Relaxed surfaces of Hf3Se2 (I4/mmm)

Miller indices refer to the conventional cell with roughly a = 3.6 Å, c = 17.4 Å. A slab's termination, or an adsorbate's site, needn't be the most stable one. Unless it was free, the lattice is the bulk crystal's, which may come from another functional.

A (001) slab with H added as an adsorbate (1 H, 12 Hf and 8 Se atoms), relaxed in RPBE with the first 12 atoms held:
21
Lattice="7.0915 0 0 0 7.0915 0 0 0 20.7874" pbc="T T F"
Se 0 0 6.201
Se 3.546 0 6.201
Se 0 3.546 6.201
Se 3.546 3.546 6.201
Hf 1.773 1.773 7.319
Hf 5.319 1.773 7.319
Hf 1.773 5.319 7.319
Hf 5.319 5.319 7.319
Hf 0 0 9.144
Hf 3.546 0 9.144
Hf 0 3.546 9.144
Hf 3.546 3.546 9.144
Hf 5.319 5.319 10.923
Hf 5.319 1.773 11.004
Hf 1.773 5.319 11.004
Hf 1.773 1.773 11.164
Se 3.583 3.583 12.069
Se 7.054 3.583 12.07
Se 3.583 7.054 12.07
Se 7.055 7.055 12.07
H 1.774 1.774 13.036

A (001) slab with S added as an adsorbate (12 Hf, 1 S and 8 Se atoms), relaxed in RPBE with the first 12 atoms held:
21
Lattice="7.0915 0 0 0 7.0915 0 0 0 20.7874" pbc="T T F"
Se 0 0 6.201
Se 3.546 0 6.201
Se 0 3.546 6.201
Se 3.546 3.546 6.201
Hf 1.773 1.773 7.319
Hf 5.319 1.773 7.319
Hf 1.773 5.319 7.319
Hf 5.319 5.319 7.319
Hf 0 0 9.144
Hf 3.546 0 9.144
Hf 0 3.546 9.144
Hf 3.546 3.546 9.144
Hf 5.318 5.318 10.84
Hf 5.319 1.773 11.011
Hf 1.773 5.319 11.011
Hf 1.773 1.773 11.505
Se 3.638 3.638 12.048
Se 6.999 3.638 12.048
Se 3.638 6.999 12.048
Se 6.998 6.998 12.049
S 1.772 1.772 13.875

A (001) slab (12 Hf and 8 Se atoms), relaxed in RPBE with the first 12 atoms held:
20
Lattice="7.0915 0 0 0 7.0915 0 0 0 20.7874" pbc="T T F"
Se 0 0 6.201
Se 3.546 0 6.201
Se 0 3.546 6.201
Se 3.546 3.546 6.201
Hf 1.773 1.773 7.319
Hf 5.319 1.773 7.319
Hf 1.773 5.319 7.319
Hf 5.319 5.319 7.319
Hf 0 0 9.144
Hf 3.546 0 9.144
Hf 0 3.546 9.144
Hf 3.546 3.546 9.144
Hf 1.773 1.773 10.961
Hf 5.319 1.773 10.957
Hf 1.773 5.319 10.957
Hf 5.318 5.318 10.957
Se 3.547 3.547 12.077
Se 7.09 3.547 12.077
Se 3.547 7.09 12.077
Se 7.089 7.089 12.078

A (001) slab with N added as an adsorbate (12 Hf, 1 N and 8 Se atoms), relaxed in RPBE with the first 12 atoms held:
21
Lattice="7.0915 0 0 0 7.0915 0 0 0 20.7874" pbc="T T F"
Se 0 0 6.201
Se 3.546 0 6.201
Se 0 3.546 6.201
Se 3.546 3.546 6.201
Hf 1.773 1.773 7.319
Hf 5.319 1.773 7.319
Hf 1.773 5.319 7.319
Hf 5.319 5.319 7.319
Hf 0 0 9.144
Hf 3.546 0 9.144
Hf 0 3.546 9.144
Hf 3.546 3.546 9.144
Hf 1.71 1.723 10.973
Hf 5.382 1.723 10.973
Hf 1.675 5.419 11.112
Hf 5.416 5.419 11.112
N 0 0.3 11.342
Se 3.546 3.571 12.037
Se 3.546 0.043 12.112
Se 0 3.446 12.054
Se 0 6.471 13.135

A (001) slab with H added as an adsorbate (1 H, 6 Hf and 4 Se atoms), relaxed in RPBE with the first 6 atoms held:
11
Lattice="3.5458 3.5458 0 -3.5458 3.5458 0 0 0 20.7874" pbc="T T F"
Se 0 0 6.201
Se 0 3.546 6.201
Hf -1.773 1.773 7.319
Hf 1.773 1.773 7.319
Hf 0 0 9.144
Hf 0 3.546 9.144
Hf -1.772 1.774 11.046
Hf 1.773 1.773 11.116
Se 0.001 3.547 12.075
Se 3.545 3.545 12.075
H 1.771 1.771 12.986

A (001) slab with OH added as an adsorbate (1 H, 6 Hf, 1 O and 4 Se atoms), relaxed in RPBE with the first 6 atoms held:
12
Lattice="3.5458 3.5458 0 -3.5458 3.5458 0 0 0 20.7874" pbc="T T F"
Se 0 0 6.201
Se 0 3.546 6.201
Hf -1.773 1.773 7.319
Hf 1.773 1.773 7.319
Hf 0 0 9.144
Hf 0 3.546 9.144
Hf 1.771 5.317 11.019
Hf 1.772 1.772 11.235
Se 0.005 0.005 12.02
Se -0.001 3.544 12.021
O 1.853 1.853 13.373
H 1.296 1.296 13.935

A (001) slab with N added as an adsorbate (6 Hf, 1 N and 4 Se atoms), relaxed in RPBE with the first 6 atoms held:
11
Lattice="3.5458 3.5458 0 -3.5458 3.5458 0 0 0 20.7874" pbc="T T F"
Se 0 0 6.201
Se 0 3.546 6.201
Hf -1.773 1.773 7.319
Hf 1.773 1.773 7.319
Hf 0 0 9.144
Hf 0 3.546 9.144
Hf -1.757 1.763 11.099
Hf 1.757 1.763 11.099
N 0 0.494 11.28
Se 0 3.491 12.091
Se 0 6.479 13.005

A (001) slab (6 Hf and 4 Se atoms), relaxed in RPBE with the first 6 atoms held:
10
Lattice="3.5458 3.5458 0 -3.5458 3.5458 0 0 0 20.7874" pbc="T T F"
Se 0 0 6.201
Se 0 3.546 6.201
Hf -1.773 1.773 7.319
Hf 1.773 1.773 7.319
Hf 0 0 9.144
Hf 0 3.546 9.144
Hf -1.773 1.772 10.983
Hf 1.773 1.772 10.983
Se 0 0 12.095
Se 0 3.546 12.096

A (001) slab (3 Hf and 2 Se atoms), relaxed in RPBE:
5
Lattice="3.5421 0 0 0 3.5421 0 0 0 20.7721" pbc="T T F"
Se 0 0 7.441
Hf 1.771 1.771 8.561
Hf 0 0 10.386
Hf 1.771 1.771 12.211
Se 0 0 13.331

A (001) slab with CO added as an adsorbate (1 C, 6 Hf, 1 O and 4 Se atoms), relaxed in RPBE with the first 6 atoms held:
12
Lattice="3.5421 3.5421 0 -3.5421 3.5421 0 0 0 20.7721" pbc="T T F"
Se 0 0 6.191
Se 0 3.542 6.191
Hf -1.771 1.771 7.311
Hf 1.771 1.771 7.311
Hf 0 0 9.136
Hf 0 3.542 9.136
Hf -1.771 1.771 10.982
Hf 1.771 1.771 11.051
Se 0 0 12.043
Se 0 3.542 12.043
C 1.771 1.771 13.368
O 1.771 1.771 14.522

A (001) slab with CO added as an adsorbate (1 C, 6 Hf, 1 O and 4 Se atoms), relaxed in RPBE with the first 6 atoms held:
12
Lattice="3.5421 3.5421 0 -3.5421 3.5421 0 0 0 20.7721" pbc="T T F"
Se 0 0 6.191
Se 0 3.542 6.191
Hf -1.771 1.771 7.311
Hf 1.771 1.771 7.311
Hf 0 0 9.136
Hf 0 3.542 9.136
Hf -1.771 1.771 10.975
Hf 1.771 1.771 10.975
Se 0 0 12.092
Se 0 3.542 12.092
C 1.771 2.627 16.368
O 1.771 3.664 16.842

A (001) slab with H added as an adsorbate (1 H, 12 Hf and 8 Se atoms), relaxed in RPBE with the first 12 atoms held:
21
Lattice="7.0841 0 0 0 7.0841 0 0 0 20.7721" pbc="T T F"
Se 0 0 6.191
Se 3.542 0 6.191
Se 0 3.542 6.191
Se 3.542 3.542 6.191
Hf 1.771 1.771 7.311
Hf 5.313 1.771 7.311
Hf 1.771 5.313 7.311
Hf 5.313 5.313 7.311
Hf 0 0 9.136
Hf 3.542 0 9.136
Hf 0 3.542 9.136
Hf 3.542 3.542 9.136
Hf 5.313 5.313 10.916
Hf 5.313 1.771 10.998
Hf 1.771 5.313 10.998
Hf 1.771 1.771 11.158
Se 3.579 3.579 12.064
Se 7.047 3.579 12.065
Se 3.579 7.047 12.065
Se 7.047 7.047 12.066
H 1.772 1.772 13.029

A (001) slab with S added as an adsorbate (12 Hf, 1 S and 8 Se atoms), relaxed in RPBE with the first 12 atoms held:
21
Lattice="7.0841 0 0 0 7.0841 0 0 0 20.7721" pbc="T T F"
Se 0 0 6.191
Se 3.542 0 6.191
Se 0 3.542 6.191
Se 3.542 3.542 6.191
Hf 1.771 1.771 7.311
Hf 5.313 1.771 7.311
Hf 1.771 5.313 7.311
Hf 5.313 5.313 7.311
Hf 0 0 9.136
Hf 3.542 0 9.136
Hf 0 3.542 9.136
Hf 3.542 3.542 9.136
Hf 1.771 5.313 10.833
Hf 1.771 1.771 11.004
Hf 5.313 5.313 11.004
Hf 5.313 1.771 11.509
Se 0.093 3.635 12.044
Se 3.449 3.635 12.044
Se 0.093 6.991 12.044
Se 3.449 6.991 12.044
S 5.313 1.771 13.879

A (001) slab (12 Hf and 8 Se atoms), relaxed in RPBE with the first 12 atoms held:
20
Lattice="7.0841 0 0 0 7.0841 0 0 0 20.7721" pbc="T T F"
Se 0 0 6.191
Se 3.542 0 6.191
Se 0 3.542 6.191
Se 3.542 3.542 6.191
Hf 1.771 1.771 7.311
Hf 5.313 1.771 7.311
Hf 1.771 5.313 7.311
Hf 5.313 5.313 7.311
Hf 0 0 9.136
Hf 3.542 0 9.136
Hf 0 3.542 9.136
Hf 3.542 3.542 9.136
Hf 1.771 1.771 10.953
Hf 5.313 1.771 10.959
Hf 1.771 5.313 10.952
Hf 5.313 5.313 10.953
Se 0.002 3.544 12.075
Se 3.54 3.544 12.075
Se 0.002 7.082 12.075
Se 3.54 7.082 12.075

A (001) slab with N added as an adsorbate (12 Hf, 1 N and 8 Se atoms), relaxed in RPBE with the first 12 atoms held:
21
Lattice="7.0841 0 0 0 7.0841 0 0 0 20.7721" pbc="T T F"
Se 0 0 6.191
Se 3.542 0 6.191
Se 0 3.542 6.191
Se 3.542 3.542 6.191
Hf 1.771 1.771 7.311
Hf 5.313 1.771 7.311
Hf 1.771 5.313 7.311
Hf 5.313 5.313 7.311
Hf 0 0 9.136
Hf 3.542 0 9.136
Hf 0 3.542 9.136
Hf 3.542 3.542 9.136
Hf 1.722 1.834 10.967
Hf 1.722 5.25 10.967
Hf 5.414 1.868 11.105
Hf 5.414 5.216 11.105
N 0.293 3.542 11.335
Se 3.567 0 12.032
Se 0.043 0 12.108
Se 3.443 3.542 12.05
Se 6.467 3.542 13.13

A (001) slab with H added as an adsorbate (1 H, 6 Hf and 4 Se atoms), relaxed in RPBE with the first 6 atoms held:
11
Lattice="3.5421 3.5421 0 -3.5421 3.5421 0 0 0 20.7721" pbc="T T F"
Se 0 0 6.191
Se 0 3.542 6.191
Hf -1.771 1.771 7.311
Hf 1.771 1.771 7.311
Hf 0 0 9.136
Hf 0 3.542 9.136
Hf -1.771 1.771 11.044
Hf 1.771 1.771 11.103
Se 0 0 12.073
Se 0 3.542 12.073
H 1.771 1.771 12.973

A (001) slab with OH added as an adsorbate (1 H, 6 Hf, 1 O and 4 Se atoms), relaxed in RPBE with the first 6 atoms held:
12
Lattice="3.5421 3.5421 0 -3.5421 3.5421 0 0 0 20.7721" pbc="T T F"
Se 0 0 6.191
Se 0 3.542 6.191
Hf -1.771 1.771 7.311
Hf 1.771 1.771 7.311
Hf 0 0 9.136
Hf 0 3.542 9.136
Hf -1.771 1.771 11.013
Hf 1.765 1.765 11.229
Se 0.001 3.543 12.014
Se 3.54 3.54 12.013
O 1.843 1.843 13.371
H 1.29 1.29 13.94

A (001) slab (6 Hf and 4 Se atoms), relaxed in RPBE with the first 6 atoms held:
10
Lattice="3.5421 3.5421 0 -3.5421 3.5421 0 0 0 20.7721" pbc="T T F"
Se 0 0 6.191
Se 0 3.542 6.191
Hf -1.771 1.771 7.311
Hf 1.771 1.771 7.311
Hf 0 0 9.136
Hf 0 3.542 9.136
Hf -1.771 1.77 10.977
Hf 1.771 1.77 10.977
Se 0 0 12.09
Se 0 3.542 12.092
